Relaxed structures from a DFT study of an adlayer of OH on Al/Sc-terminated Al3Sc(111)

They can include metastable forms and reference structures, such as a clean host or a free molecule. Learned potentials proposed many of the starting structures, and made any amorphous part.

A slab (Al48H12O12Sc16), relaxed in rev-vdW-DF2 with the first 32 atoms held:
88
Lattice="11.5808 0 0 -5.7904 10.0292 0 0 0 25" pbc="T T F"
Sc 0 0 6
Al 2.895 0 6
Sc 5.79 0 6
Al 8.686 0 6
Al -1.448 2.507 6
Al 1.448 2.507 6
Al 4.343 2.507 6
Al 7.238 2.507 6
Sc -2.895 5.015 6
Al 0 5.015 6
Sc 2.895 5.015 6
Al 5.79 5.015 6
Al -4.343 7.522 6
Al -1.448 7.522 6
Al 1.448 7.522 6
Al 4.343 7.522 6
Al 1.448 0.836 8.364
Al 4.343 0.836 8.364
Al 7.238 0.836 8.364
Al 10.133 0.836 8.364
Sc 0 3.343 8.364
Al 2.895 3.343 8.364
Sc 5.79 3.343 8.364
Al 8.686 3.343 8.364
Al -1.448 5.85 8.364
Al 1.448 5.85 8.364
Al 4.343 5.85 8.364
Al 7.238 5.85 8.364
Sc -2.895 8.358 8.364
Al 0 8.358 8.364
Sc 2.895 8.358 8.364
Al 5.79 8.358 8.364
Al 5.768 1.62 10.662
Al -1.516 4.196 10.656
Al 2.873 6.635 10.662
Al -4.412 9.211 10.656
Al -0.001 1.64 10.777
Sc 2.917 1.598 10.754
Sc 8.624 1.736 10.754
Al 1.472 4.114 10.794
Al 4.306 4.205 10.771
Al 7.186 4.239 10.796
Sc 0.022 6.613 10.754
Al -2.896 6.655 10.777
Sc 5.729 6.751 10.754
Al -1.424 9.129 10.794
Al 1.411 9.22 10.771
Al 4.291 9.253 10.796
Al 4.431 2.622 12.95
Al -1.317 2.54 12.951
Al 7.085 2.663 13.028
Al 0.05 4.813 13.027
Al -4.213 7.554 12.951
Al 1.536 7.637 12.95
Al 4.19 7.677 13.028
Al -2.845 9.828 13.027
Sc 5.745 0.103 13.2
Al 8.597 0.146 13.167
Al 1.524 2.371 13.162
Sc -2.838 4.938 13.199
Sc 2.85 5.118 13.2
Al 5.702 5.161 13.166
Al -1.371 7.386 13.162
Sc -5.733 9.953 13.198
O 9.994 1.093 14.205
O 3.04 3.109 14.201
O 7.098 6.108 14.205
O 0.144 8.125 14.201
O 3.932 0.196 14.598
O 7.925 3.324 14.597
O 1.037 5.21 14.599
O 5.03 8.339 14.596
O 7.428 0.249 14.663
O 1.029 1.312 14.658
O 4.533 5.262 14.663
O -1.866 6.326 14.657
H 1.823 0.997 15.133
H 7.55 1.094 15.14
H -1.072 6.011 15.134
H 4.654 6.107 15.14
H 10.15 1.226 15.163
H 3.238 3.183 15.158
H 7.252 6.242 15.163
H 0.342 8.197 15.158
H 7.288 3.659 15.26
H 1.01 4.491 15.261
H 4.394 8.673 15.26
H -1.885 9.506 15.26

A slab (Al48H12O12Sc16), relaxed in rev-vdW-DF2 with the first 32 atoms held:
88
Lattice="11.5808 0 0 -5.7904 10.0292 0 0 0 25" pbc="T T F"
Sc 0 0 6
Al 2.895 0 6
Sc 5.79 0 6
Al 8.686 0 6
Al -1.448 2.507 6
Al 1.448 2.507 6
Al 4.343 2.507 6
Al 7.238 2.507 6
Sc -2.895 5.015 6
Al 0 5.015 6
Sc 2.895 5.015 6
Al 5.79 5.015 6
Al -4.343 7.522 6
Al -1.448 7.522 6
Al 1.448 7.522 6
Al 4.343 7.522 6
Al 1.448 0.836 8.364
Al 4.343 0.836 8.364
Al 7.238 0.836 8.364
Al 10.133 0.836 8.364
Sc 0 3.343 8.364
Al 2.895 3.343 8.364
Sc 5.79 3.343 8.364
Al 8.686 3.343 8.364
Al -1.448 5.85 8.364
Al 1.448 5.85 8.364
Al 4.343 5.85 8.364
Al 7.238 5.85 8.364
Sc -2.895 8.358 8.364
Al 0 8.358 8.364
Sc 2.895 8.358 8.364
Al 5.79 8.358 8.364
Al 0.004 1.628 10.662
Sc 2.851 1.555 10.729
Al 5.763 1.677 10.694
Al 1.475 4.199 10.737
Al 4.308 4.166 10.71
Al 7.262 4.188 10.656
Al 2.909 6.646 10.679
Al 1.445 9.228 10.728
Sc 8.689 1.701 10.787
Al -1.421 4.198 10.782
Al -2.889 6.647 10.848
Sc 0.035 6.71 10.762
Sc 5.809 6.655 10.812
Al -4.346 9.125 10.843
Al -1.486 9.147 10.787
Al 4.328 9.201 10.758
Al 1.369 2.615 12.898
Al 4.256 2.587 12.859
Al 4.206 7.638 12.942
Sc 5.725 0.079 13.028
Al 7.037 2.548 13.014
Al -1.339 2.596 13.017
Al 1.559 7.702 12.993
Sc 11.514 0.087 13.118
Al 5.683 4.826 13.086
Al 0.075 5.04 13.147
Al -1.343 7.452 13.102
Al 8.666 0.094 13.225
Sc 8.589 4.835 13.177
Sc 2.897 5.071 13.255
Al 7.101 7.282 13.339
Al 2.85 0.16 13.467
O -2.883 8.266 14.007
O -1.346 5.91 14.225
O 7.25 1.091 14.312
O 5.601 8.051 14.274
O 0.057 8.211 14.267
O 9.451 3.221 14.617
O 4.628 5.194 14.632
O 1.445 0.22 14.723
O 9.871 0.183 14.678
O 4.275 0.324 14.711
O 1.24 5.112 14.658
O 7.612 6.104 14.753
H -2.888 8.251 14.989
H 9.777 1.034 15.15
H 4.311 1.206 15.128
H 4.722 6.069 15.053
H 5.476 8.511 15.133
H 1.37 1.071 15.191
H 6.902 5.64 15.23
H -1.493 5.922 15.194
H 1.19 5.913 15.216
H -0.038 8.547 15.185
H 7.234 1.236 15.282
H -1.472 3.549 15.263

A slab (Al48H12O12Sc16), relaxed in rev-vdW-DF2 with the first 32 atoms held:
88
Lattice="11.5808 0 0 -5.7904 10.0292 0 0 0 25" pbc="T T F"
Sc 0 0 6
Al 2.895 0 6
Sc 5.79 0 6
Al 8.686 0 6
Al -1.448 2.507 6
Al 1.448 2.507 6
Al 4.343 2.507 6
Al 7.238 2.507 6
Sc -2.895 5.015 6
Al 0 5.015 6
Sc 2.895 5.015 6
Al 5.79 5.015 6
Al -4.343 7.522 6
Al -1.448 7.522 6
Al 1.448 7.522 6
Al 4.343 7.522 6
Al 1.448 0.836 8.364
Al 4.343 0.836 8.364
Al 7.238 0.836 8.364
Al 10.133 0.836 8.364
Sc 0 3.343 8.364
Al 2.895 3.343 8.364
Sc 5.79 3.343 8.364
Al 8.686 3.343 8.364
Al -1.448 5.85 8.364
Al 1.448 5.85 8.364
Al 4.343 5.85 8.364
Al 7.238 5.85 8.364
Sc -2.895 8.358 8.364
Al 0 8.358 8.364
Sc 2.895 8.358 8.364
Al 5.79 8.358 8.364
Al 5.765 1.643 10.676
Al -1.534 4.208 10.667
Al 4.296 4.207 10.741
Al 7.217 4.229 10.736
Sc 0.031 6.622 10.743
Al 2.895 6.656 10.691
Sc 5.751 6.762 10.74
Al -4.412 9.215 10.667
Sc 2.906 1.608 10.756
Al -0.02 1.65 10.784
Sc 8.618 1.727 10.768
Al 1.453 4.126 10.758
Al -2.884 6.67 10.797
Al -1.417 9.145 10.79
Al 1.409 9.231 10.774
Al 4.287 9.23 10.842
Al 5.691 5.066 12.909
Al 1.569 7.657 12.95
Al -1.371 2.551 12.974
Al 4.408 2.626 12.968
Al -0.004 4.802 13.004
Al -4.235 7.519 13.001
Al -2.847 9.81 13.023
Al 1.506 2.402 13.117
Al 7.062 2.688 13.063
Sc 2.752 5.081 13.124
Al -1.338 7.405 13.135
Sc 5.75 0.123 13.197
Al 8.622 0.109 13.215
Sc -5.729 9.976 13.182
Sc 8.651 4.989 13.259
Al 4.241 7.585 13.259
O 9.983 1.099 14.209
O 0.167 8.153 14.192
O 3.077 3.188 14.258
O 4.505 5.808 14.282
O 7.289 6.433 14.542
O 3.926 0.233 14.593
O 1.038 1.365 14.624
O 7.907 3.356 14.634
O 0.982 5.209 14.588
O -1.739 6.303 14.642
O 5.107 8.504 14.649
O 7.404 0.302 14.657
H 1.831 1.027 15.085
H 7.56 1.137 15.142
H -0.91 6.001 15.069
H 5.78 7.953 15.098
H 0.363 8.214 15.149
H 10.198 1.091 15.165
H 3.211 3.052 15.218
H 0.981 4.46 15.218
H 4.699 5.755 15.24
H -3.537 6.606 15.15
H 7.273 3.754 15.265
H -1.865 9.551 15.265

A slab (Al48H12O12Sc16), relaxed in rev-vdW-DF2 with the first 32 atoms held:
88
Lattice="11.5808 0 0 -5.7904 10.0292 0 0 0 25" pbc="T T F"
Sc 0 0 6
Al 2.895 0 6
Sc 5.79 0 6
Al 8.686 0 6
Al -1.448 2.507 6
Al 1.448 2.507 6
Al 4.343 2.507 6
Al 7.238 2.507 6
Sc -2.895 5.015 6
Al 0 5.015 6
Sc 2.895 5.015 6
Al 5.79 5.015 6
Al -4.343 7.522 6
Al -1.448 7.522 6
Al 1.448 7.522 6
Al 4.343 7.522 6
Al 1.448 0.836 8.364
Al 4.343 0.836 8.364
Al 7.238 0.836 8.364
Al 10.133 0.836 8.364
Sc 0 3.343 8.364
Al 2.895 3.343 8.364
Sc 5.79 3.343 8.364
Al 8.686 3.343 8.364
Al -1.448 5.85 8.364
Al 1.448 5.85 8.364
Al 4.343 5.85 8.364
Al 7.238 5.85 8.364
Sc -2.895 8.358 8.364
Al 0 8.358 8.364
Sc 2.895 8.358 8.364
Al 5.79 8.358 8.364
Al 0.015 1.61 10.643
Sc 8.727 1.729 10.745
Al 7.265 4.203 10.683
Al 2.903 6.626 10.654
Al -1.415 9.206 10.676
Sc 2.877 1.61 10.768
Al 5.776 1.625 10.779
Al 4.334 4.121 10.83
Al -1.409 4.218 10.757
Al 1.477 4.205 10.753
Sc 5.751 6.616 10.752
Al -2.915 6.652 10.767
Sc 0.029 6.742 10.768
Al -4.369 9.142 10.775
Al 1.475 9.243 10.793
Al 4.355 9.215 10.761
Al 7.056 2.549 12.933
Al 1.32 2.633 12.921
Al 4.23 7.632 12.939
Al -1.314 2.641 13.018
Al -1.645 7.556 12.989
Al 1.569 7.666 13.036
Sc 8.677 4.895 13.115
Al 7.12 7.44 13.097
Al -2.99 9.835 13.09
Sc -0.005 0.09 13.151
Al 8.743 0.14 13.16
Al 4.249 2.408 13.249
Sc 2.889 5.095 13.161
Al 0.046 5.158 13.153
Sc -0.093 9.956 13.204
Al 5.761 4.882 13.263
O 7.367 1.092 14.178
O 5.606 8.103 14.225
O 2.659 3.023 14.257
O -1.407 6.115 14.268
O 7.194 5.926 14.369
O 1.714 0.144 14.605
O 9.404 3.305 14.58
O 0.726 8.334 14.603
O 9.914 0.218 14.661
O 4.804 1.317 14.699
O 4.519 5.097 14.662
O 1.197 5.211 14.67
H 1.807 1.02 15.024
H 9.801 1.065 15.137
H 7.201 1.239 15.132
H 2.521 3.469 15.121
H 5.487 8.493 15.117
H -1.543 3.669 15.23
H 4.609 5.899 15.209
H 1.123 6.06 15.151
H -1.36 6.3 15.229
H 4.097 0.992 15.284
H 7.219 5.996 15.346
H 1.361 8.678 15.262

A slab (Al48H16O16Sc16), relaxed in rev-vdW-DF2 with the first 32 atoms held:
96
Lattice="11.5808 0 0 -5.7904 10.0292 0 0 0 25" pbc="T T F"
Sc 0 0 6
Al 2.895 0 6
Sc 5.79 0 6
Al 8.686 0 6
Al -1.448 2.507 6
Al 1.448 2.507 6
Al 4.343 2.507 6
Al 7.238 2.507 6
Sc -2.895 5.015 6
Al 0 5.015 6
Sc 2.895 5.015 6
Al 5.79 5.015 6
Al -4.343 7.522 6
Al -1.448 7.522 6
Al 1.448 7.522 6
Al 4.343 7.522 6
Al 1.448 0.836 8.364
Al 4.343 0.836 8.364
Al 7.238 0.836 8.364
Al 10.133 0.836 8.364
Sc 0 3.343 8.364
Al 2.895 3.343 8.364
Sc 5.79 3.343 8.364
Al 8.686 3.343 8.364
Al -1.448 5.85 8.364
Al 1.448 5.85 8.364
Al 4.343 5.85 8.364
Al 7.238 5.85 8.364
Sc -2.895 8.358 8.364
Al 0 8.358 8.364
Sc 2.895 8.358 8.364
Al 5.79 8.358 8.364
Al -4.397 9.216 10.63
Al 1.393 9.216 10.63
Sc 2.858 1.722 10.704
Sc 8.648 1.723 10.703
Al -2.877 6.661 10.667
Al 2.913 6.661 10.666
Al -1.42 9.194 10.695
Al 4.37 9.194 10.694
Al -0.027 1.686 10.785
Al 5.764 1.686 10.785
Al -1.438 4.181 10.782
Al 1.404 4.169 10.797
Al 4.352 4.181 10.781
Al 7.194 4.169 10.797
Sc 0.048 6.66 10.925
Sc 5.838 6.66 10.925
Al -2.867 9.985 12.784
Al 2.922 9.985 12.783
Al -1.479 7.63 13.048
Al 4.312 7.63 13.046
Sc 0.023 9.942 13.04
Sc 5.813 9.942 13.04
Al 4.198 2.388 13.076
Al 9.988 2.386 13.075
Sc -2.921 5.144 13.072
Sc 2.87 5.144 13.072
Al 1.421 2.357 13.158
Al 7.211 2.357 13.158
Al -4.11 7.7 13.175
Al 1.681 7.701 13.175
Al -0.03 5.203 13.497
Al 5.76 5.205 13.497
O -0.144 3.282 13.965
O 5.647 3.283 13.965
O 2.833 3.18 14.147
O 8.623 3.179 14.147
O 4.001 0.797 14.185
O 9.79 0.795 14.185
O 1 1.137 14.57
O 6.788 1.138 14.572
O -0.955 8.464 14.646
O 4.837 8.465 14.645
O 1.373 5.243 14.673
O 7.163 5.242 14.674
O -1.447 5.378 14.715
O 4.344 5.38 14.715
H 4.338 0.214 14.913
H 10.127 0.204 14.907
H -0.101 3.196 14.942
H 5.692 3.197 14.942
H 1.765 0.763 15.038
H 7.553 0.761 15.037
H 2.808 3.486 15.078
H 8.598 3.486 15.077
H 1.457 6.131 15.125
H 7.248 6.131 15.125
O -4.293 7.773 15.084
O 1.497 7.775 15.085
H -0.097 8.194 15.083
H 5.694 8.195 15.083
H -1.467 6.195 15.244
H 4.323 6.199 15.241
H -3.518 8.191 15.499
H 2.272 8.194 15.499

A slab (Al48H16O16Sc16), relaxed in rev-vdW-DF2 with the first 32 atoms held:
96
Lattice="11.5808 0 0 -5.7904 10.0292 0 0 0 25" pbc="T T F"
Sc 0 0 6
Al 2.895 0 6
Sc 5.79 0 6
Al 8.686 0 6
Al -1.448 2.507 6
Al 1.448 2.507 6
Al 4.343 2.507 6
Al 7.238 2.507 6
Sc -2.895 5.015 6
Al 0 5.015 6
Sc 2.895 5.015 6
Al 5.79 5.015 6
Al -4.343 7.522 6
Al -1.448 7.522 6
Al 1.448 7.522 6
Al 4.343 7.522 6
Al 1.448 0.836 8.364
Al 4.343 0.836 8.364
Al 7.238 0.836 8.364
Al 10.133 0.836 8.364
Sc 0 3.343 8.364
Al 2.895 3.343 8.364
Sc 5.79 3.343 8.364
Al 8.686 3.343 8.364
Al -1.448 5.85 8.364
Al 1.448 5.85 8.364
Al 4.343 5.85 8.364
Al 7.238 5.85 8.364
Sc -2.895 8.358 8.364
Al 0 8.358 8.364
Sc 2.895 8.358 8.364
Al 5.79 8.358 8.364
Al -2.892 6.674 10.643
Al -4.424 9.219 10.603
Sc 2.89 1.739 10.744
Sc 8.672 1.719 10.685
Al 2.904 6.638 10.664
Al -1.406 9.195 10.652
Al 1.41 9.231 10.71
Al 4.342 9.207 10.725
Al -0.014 1.688 10.792
Al 5.771 1.669 10.8
Al -1.426 4.186 10.762
Al 1.413 4.165 10.81
Al 4.37 4.171 10.793
Al 7.211 4.185 10.761
Sc 0.031 6.662 10.897
Sc 5.808 6.662 10.923
Al -2.971 9.908 12.65
Al 8.643 0.055 12.945
Al 7.276 2.451 13.018
Al 10.024 2.461 13.032
Sc -2.907 5.157 13.027
Al -1.553 7.614 12.995
Al 4.257 7.652 13.04
Sc 2.896 5.115 13.088
Al 1.637 7.676 13.092
Sc -0.124 9.918 13.094
Sc 5.792 9.932 13.057
Al 1.444 2.314 13.232
Al -4.171 7.66 13.171
Al 4.246 2.268 13.266
Al -0.006 5.221 13.461
Al 5.799 5.214 13.478
O 5.78 3.29 13.942
O -0.098 3.309 13.966
O 9.953 0.909 14.128
O 8.645 3.223 14.126
O 7.296 0.887 14.16
O 2.855 3.15 14.205
O -1.116 8.432 14.614
O 4.779 8.439 14.635
O 0.973 1.139 14.65
O 4.721 1.159 14.691
O 1.391 5.29 14.665
O 4.387 5.348 14.701
O 7.2 5.272 14.673
O -1.425 5.415 14.668
H -0.1 3.258 14.946
H 5.808 3.254 14.923
H 4.173 0.435 15.049
H 1.696 0.618 15.04
H 8.581 3.629 15.016
O 1.398 7.909 14.974
H 10.169 0.678 15.054
H 7.142 0.869 15.125
H 1.433 6.188 15.091
H 7.274 6.162 15.124
O -4.304 7.81 15.07
H -0.255 8.207 15.063
H 5.629 8.186 15.086
H 2.839 3.405 15.151
H -1.457 6.245 15.179
H 4.366 6.17 15.222
H -3.484 8.199 15.427
H 2.211 8.249 15.391

A slab (Al48H16O16Sc16), relaxed in rev-vdW-DF2 with the first 32 atoms held:
96
Lattice="11.5808 0 0 -5.7904 10.0292 0 0 0 25" pbc="T T F"
Sc 0 0 6
Al 2.895 0 6
Sc 5.79 0 6
Al 8.686 0 6
Al -1.448 2.507 6
Al 1.448 2.507 6
Al 4.343 2.507 6
Al 7.238 2.507 6
Sc -2.895 5.015 6
Al 0 5.015 6
Sc 2.895 5.015 6
Al 5.79 5.015 6
Al -4.343 7.522 6
Al -1.448 7.522 6
Al 1.448 7.522 6
Al 4.343 7.522 6
Al 1.448 0.836 8.364
Al 4.343 0.836 8.364
Al 7.238 0.836 8.364
Al 10.133 0.836 8.364
Sc 0 3.343 8.364
Al 2.895 3.343 8.364
Sc 5.79 3.343 8.364
Al 8.686 3.343 8.364
Al -1.448 5.85 8.364
Al 1.448 5.85 8.364
Al 4.343 5.85 8.364
Al 7.238 5.85 8.364
Sc -2.895 8.358 8.364
Al 0 8.358 8.364
Sc 2.895 8.358 8.364
Al 5.79 8.358 8.364
Al -2.905 6.645 10.647
Al 2.885 6.645 10.647
Sc 2.915 1.731 10.713
Sc 8.705 1.731 10.713
Al -4.416 9.224 10.662
Al -1.421 9.204 10.666
Al 1.375 9.224 10.662
Al 4.369 9.204 10.666
Al -0.003 1.677 10.805
Al 5.787 1.677 10.805
Al -1.405 4.168 10.787
Al 1.431 4.177 10.78
Al 4.385 4.167 10.787
Al 7.222 4.177 10.78
Sc -0.005 6.657 10.898
Sc 5.785 6.657 10.898
Al -3.037 9.989 12.759
Al 2.753 9.989 12.759
Al -1.601 7.653 13.001
Al 4.189 7.653 13.001
Al 1.521 2.429 13.056
Al 7.311 2.429 13.056
Sc -2.874 5.135 13.053
Sc 2.917 5.135 13.053
Al -4.224 7.637 13.07
Al 1.567 7.637 13.071
Sc -0.133 9.927 13.097
Sc 5.658 9.927 13.097
Al 4.295 2.321 13.213
Al 10.085 2.321 13.214
Al 0.03 5.22 13.462
Al 5.82 5.22 13.462
O 0.042 3.307 13.957
O 5.833 3.307 13.956
O 1.603 0.835 14.177
O 7.394 0.836 14.177
O 2.899 3.191 14.163
O 8.689 3.192 14.164
O -1.167 8.445 14.632
O 4.624 8.445 14.632
O 4.751 1.189 14.65
O 10.541 1.188 14.651
O 1.434 5.319 14.669
O 7.224 5.32 14.668
O -1.38 5.375 14.676
O 4.41 5.373 14.677
H 0.03 3.255 14.937
H 5.82 3.255 14.936
O -4.414 7.952 14.941
O 1.376 7.952 14.941
H 4.138 0.557 15.067
H 9.927 0.556 15.067
H 1.392 0.73 15.127
H 7.181 0.73 15.127
H 2.868 3.499 15.094
H 8.658 3.5 15.094
H 1.46 6.216 15.093
H 7.25 6.218 15.092
H -0.308 8.224 15.082
H 5.482 8.223 15.083
H -1.414 6.205 15.185
H 4.375 6.203 15.186
H -3.571 8.273 15.313
H 2.22 8.273 15.312

A slab (Al48H16O16Sc16), relaxed in rev-vdW-DF2 with the first 32 atoms held:
96
Lattice="11.5808 0 0 -5.7904 10.0292 0 0 0 25" pbc="T T F"
Sc 0 0 6
Al 2.895 0 6
Sc 5.79 0 6
Al 8.686 0 6
Al -1.448 2.507 6
Al 1.448 2.507 6
Al 4.343 2.507 6
Al 7.238 2.507 6
Sc -2.895 5.015 6
Al 0 5.015 6
Sc 2.895 5.015 6
Al 5.79 5.015 6
Al -4.343 7.522 6
Al -1.448 7.522 6
Al 1.448 7.522 6
Al 4.343 7.522 6
Al 1.448 0.836 8.364
Al 4.343 0.836 8.364
Al 7.238 0.836 8.364
Al 10.133 0.836 8.364
Sc 0 3.343 8.364
Al 2.895 3.343 8.364
Sc 5.79 3.343 8.364
Al 8.686 3.343 8.364
Al -1.448 5.85 8.364
Al 1.448 5.85 8.364
Al 4.343 5.85 8.364
Al 7.238 5.85 8.364
Sc -2.895 8.358 8.364
Al 0 8.358 8.364
Sc 2.895 8.358 8.364
Al 5.79 8.358 8.364
Al 2.88 6.648 10.634
Al 1.37 9.214 10.642
Al 4.389 9.21 10.646
Sc 2.911 1.736 10.719
Sc 8.693 1.749 10.719
Al -2.904 6.661 10.678
Al -4.406 9.229 10.677
Al -1.404 9.229 10.669
Al 0 1.681 10.813
Al 5.785 1.687 10.829
Al -1.412 4.17 10.777
Al 1.424 4.185 10.784
Al 4.37 4.174 10.796
Al 7.203 4.171 10.787
Sc -0.021 6.665 10.916
Sc 5.767 6.655 10.869
Al 2.849 9.955 12.643
Al -2.982 9.978 12.778
Sc -2.88 5.099 13.048
Al -4.259 7.622 13.015
Al 4.183 7.649 13.019
Al 1.557 7.652 13.028
Al 1.535 2.421 13.067
Sc 2.887 5.176 13.069
Al -1.634 7.684 13.086
Sc 0.005 9.933 13.134
Sc 5.68 9.92 13.107
Al 4.285 2.334 13.198
Al 10.111 2.314 13.221
Al 7.309 2.353 13.163
Al 5.789 5.215 13.415
Al 0.012 5.237 13.488
O 0.081 3.321 13.964
O 5.783 3.319 13.962
O 1.642 0.824 14.192
O 2.895 3.223 14.171
O 8.717 3.185 14.154
O 7.212 1.018 14.47
O 4.632 1.103 14.619
O -1.415 5.324 14.64
O 7.197 5.315 14.611
O 4.689 8.45 14.605
O 10.571 1.198 14.657
O 1.408 5.414 14.715
O 4.402 5.406 14.662
O 0.974 8.327 14.687
H 0.045 3.255 14.943
H 5.773 3.366 14.942
O -4.388 7.944 14.87
H -1.527 6.232 15.047
H 7.226 6.216 15.032
O -1.627 7.923 14.953
H 5.548 8.208 15.046
H 3.891 0.648 15.054
H 9.899 0.622 15.065
H 1.368 0.673 15.121
H 8.726 3.438 15.1
H 2.877 3.507 15.109
H 1.672 8.852 15.125
H 6.559 1.116 15.196
H 4.392 6.235 15.174
H 1.38 6.272 15.182
H -3.483 8.11 15.227
H -0.725 8.136 15.285

A slab (Al48H17O17Sc16), relaxed in rev-vdW-DF2 with the first 32 atoms held:
98
Lattice="11.5808 0 0 -5.7904 10.0292 0 0 0 25" pbc="T T F"
Sc 0 0 6
Al 2.895 0 6
Sc 5.79 0 6
Al 8.686 0 6
Al -1.448 2.507 6
Al 1.448 2.507 6
Al 4.343 2.507 6
Al 7.238 2.507 6
Sc -2.895 5.015 6
Al 0 5.015 6
Sc 2.895 5.015 6
Al 5.79 5.015 6
Al -4.343 7.522 6
Al -1.448 7.522 6
Al 1.448 7.522 6
Al 4.343 7.522 6
Al 1.448 0.836 8.364
Al 4.343 0.836 8.364
Al 7.238 0.836 8.364
Al 10.133 0.836 8.364
Sc 0 3.343 8.364
Al 2.895 3.343 8.364
Sc 5.79 3.343 8.364
Al 8.686 3.343 8.364
Al -1.448 5.85 8.364
Al 1.448 5.85 8.364
Al 4.343 5.85 8.364
Al 7.238 5.85 8.364
Sc -2.895 8.358 8.364
Al 0 8.358 8.364
Sc 2.895 8.358 8.364
Al 5.79 8.358 8.364
Sc 2.914 1.721 10.707
Sc 8.716 1.709 10.723
Al -2.894 6.668 10.689
Al 2.901 6.701 10.654
Al -4.444 9.213 10.688
Al -1.397 9.214 10.653
Al 1.421 9.204 10.701
Al 4.334 9.171 10.672
Al -0.001 1.66 10.798
Al 5.788 1.691 10.797
Al -1.415 4.164 10.757
Al 1.428 4.183 10.762
Al 4.362 4.202 10.794
Al 7.223 4.182 10.779
Sc 5.772 6.663 10.833
Sc -0.008 6.649 10.949
Al -3.014 9.955 12.776
Al 2.804 9.987 12.862
Al 1.537 2.411 13.006
Al 7.291 2.472 13.042
Al -4.265 7.599 13.039
Sc -2.846 5.09 13.052
Sc 2.879 5.228 13.056
Al -1.655 7.675 13.117
Al 1.521 7.652 13.063
Sc -0.049 9.943 13.091
Al 4.276 2.332 13.188
Al 10.089 2.322 13.197
Sc 5.578 9.833 13.184
Al 5.859 5.259 13.325
Al 0.08 5.268 13.639
O 0.102 3.33 13.894
O 5.735 3.356 13.95
O 1.581 0.836 14.143
O 8.696 3.188 14.147
O 2.889 3.267 14.123
O 7.36 0.956 14.18
Al 3.693 7.684 14.521
O 4.684 1.138 14.609
O 7.179 5.255 14.624
O 4.453 5.874 14.558
O 0.715 8.485 14.586
O 10.606 1.328 14.699
O -1.398 5.268 14.7
H 0.025 3.139 14.857
H 5.809 3.295 14.926
O 1.483 5.263 14.879
O -4.268 7.796 14.936
H 3.967 0.648 15.047
H 2.648 3.56 15.032
H 7.257 6.17 15.027
O -1.709 7.798 15.008
O 5.057 8.715 14.961
H 1.317 0.759 15.084
H 7.117 0.83 15.119
H 8.714 3.522 15.069
H -1.545 6.184 15.099
H 10.006 0.739 15.187
H 5.97 8.325 15.22
H -3.341 7.976 15.255
H -0.814 8.117 15.271
H 1.375 8.459 15.326
H 4.439 5.527 15.476
H 1.635 6.041 15.458
O 2.742 7.568 16.061
H 3.161 7.89 16.875

A slab (Al48H17O17Sc16), relaxed in rev-vdW-DF2 with the first 32 atoms held:
98
Lattice="11.5808 0 0 -5.7904 10.0292 0 0 0 25" pbc="T T F"
Sc 0 0 6
Al 2.895 0 6
Sc 5.79 0 6
Al 8.686 0 6
Al -1.448 2.507 6
Al 1.448 2.507 6
Al 4.343 2.507 6
Al 7.238 2.507 6
Sc -2.895 5.015 6
Al 0 5.015 6
Sc 2.895 5.015 6
Al 5.79 5.015 6
Al -4.343 7.522 6
Al -1.448 7.522 6
Al 1.448 7.522 6
Al 4.343 7.522 6
Al 1.448 0.836 8.364
Al 4.343 0.836 8.364
Al 7.238 0.836 8.364
Al 10.133 0.836 8.364
Sc 0 3.343 8.364
Al 2.895 3.343 8.364
Sc 5.79 3.343 8.364
Al 8.686 3.343 8.364
Al -1.448 5.85 8.364
Al 1.448 5.85 8.364
Al 4.343 5.85 8.364
Al 7.238 5.85 8.364
Sc -2.895 8.358 8.364
Al 0 8.358 8.364
Sc 2.895 8.358 8.364
Al 5.79 8.358 8.364
Al 2.908 6.719 10.644
Al 4.361 9.178 10.643
Sc 2.893 1.716 10.682
Sc 8.689 1.715 10.748
Al 1.418 4.182 10.748
Al -2.885 6.646 10.693
Al -4.404 9.222 10.736
Al -1.415 9.228 10.726
Al 1.414 9.192 10.659
Al -0.012 1.654 10.792
Al 5.78 1.69 10.793
Al -1.425 4.156 10.76
Al 4.344 4.219 10.765
Al 7.206 4.17 10.8
Sc 5.791 6.671 10.847
Sc 0.004 6.64 10.933
Al 2.92 9.864 12.725
Al 2.868 0.016 12.954
Al 1.501 2.43 12.973
Al 4.216 2.447 13.03
Sc 2.871 5.248 13.036
Al -4.206 7.621 13.042
Sc -2.866 5.052 13.07
Al 1.518 7.638 13.066
Al -1.603 7.663 13.058
Sc 0.108 9.981 13.1
Al 7.237 2.391 13.172
Sc 5.604 9.804 13.195
Al 10.062 2.254 13.254
Al 5.84 5.272 13.34
Al 0.069 5.254 13.617
O 0.056 3.318 13.89
O 5.579 3.404 13.944
O 1.505 0.864 14.109
O 2.822 3.282 14.097
O 4.189 0.875 14.164
O 8.681 3.139 14.181
Al 3.696 7.69 14.528
O 6.763 1.317 14.644
O 7.161 5.22 14.627
O 4.438 5.888 14.56
O 0.756 8.526 14.591
O -1.409 5.278 14.687
O 10.606 1.313 14.765
H 0.009 3.136 14.857
H 5.717 3.255 14.904
H 2.521 3.707 14.942
O 1.467 5.247 14.883
O -4.226 7.757 14.945
O -1.664 7.846 14.933
H 7.266 6.136 15.028
O 5.089 8.688 14.969
H 4.317 0.812 15.132
H 7.504 0.832 15.05
H 1.311 0.864 15.07
H 8.68 3.416 15.122
H -1.544 6.198 15.069
H 10.056 0.646 15.209
H -0.76 8.138 15.205
H 5.997 8.291 15.228
H -3.301 7.954 15.257
H 1.412 8.484 15.334
H 4.429 5.526 15.472
H 1.615 6.024 15.465
O 2.745 7.583 16.068
H 3.167 7.909 16.879
